Relaxed crystal structures

ZnS (R3m), relaxed in PBE:
{"group": "R3m", "cell": {"a": 3.846, "c": 47.258}, "sites": [["Zn", "3a", 0, 0, 0], ["Zn", "3a", 0, 0, 0.1334], ["Zn", "3a", 0, 0, 0.2667], ["Zn", "3a", 0, 0, 0.4], ["Zn", "3a", 0, 0, 0.5334], ["S", "3a", 0, 0, 0.05], ["S", "3a", 0, 0, 0.1834], ["S", "3a", 0, 0, 0.3166], ["S", "3a", 0, 0, 0.45], ["S", "3a", 0, 0, 0.5834]]}

CaZnOS (P63mc), relaxed in PBE:
{"group": "P6_3mc", "cell": {"a": 3.775, "c": 11.485}, "sites": [["Zn", "2a", 0, 0, 0], ["O", "2a", 0, 0, 0.1674], ["Ca", "2b", "1/3", "2/3", 0.2283], ["S", "2b", "1/3", "2/3", 0.9179]]}

SrZn2OS2 (Pmn21), relaxed in PBE:
{"group": "Pmn2_1", "cell": {"a": 3.9, "b": 10.087, "c": 6.134}, "sites": [["Zn", "2a", 0, 0.0582, 0], ["Zn", "2a", 0, 0.2595, 0.5765], ["S", "2a", 0, 0.0572, 0.3894], ["S", "2a", 0, 0.6091, 0.9939], ["O", "2a", 0, 0.2408, 0.8971], ["Sr", "2a", 0, 0.634, 0.4998]]}

SrZnOS (P63mc), relaxed in PBE:
{"group": "P6_3mc", "cell": {"a": 3.936, "c": 11.722}, "sites": [["Zn", "2a", 0, 0, 0], ["O", "2a", 0, 0, 0.163], ["Sr", "2b", "1/3", "2/3", 0.23], ["S", "2b", "1/3", "2/3", 0.926]]}
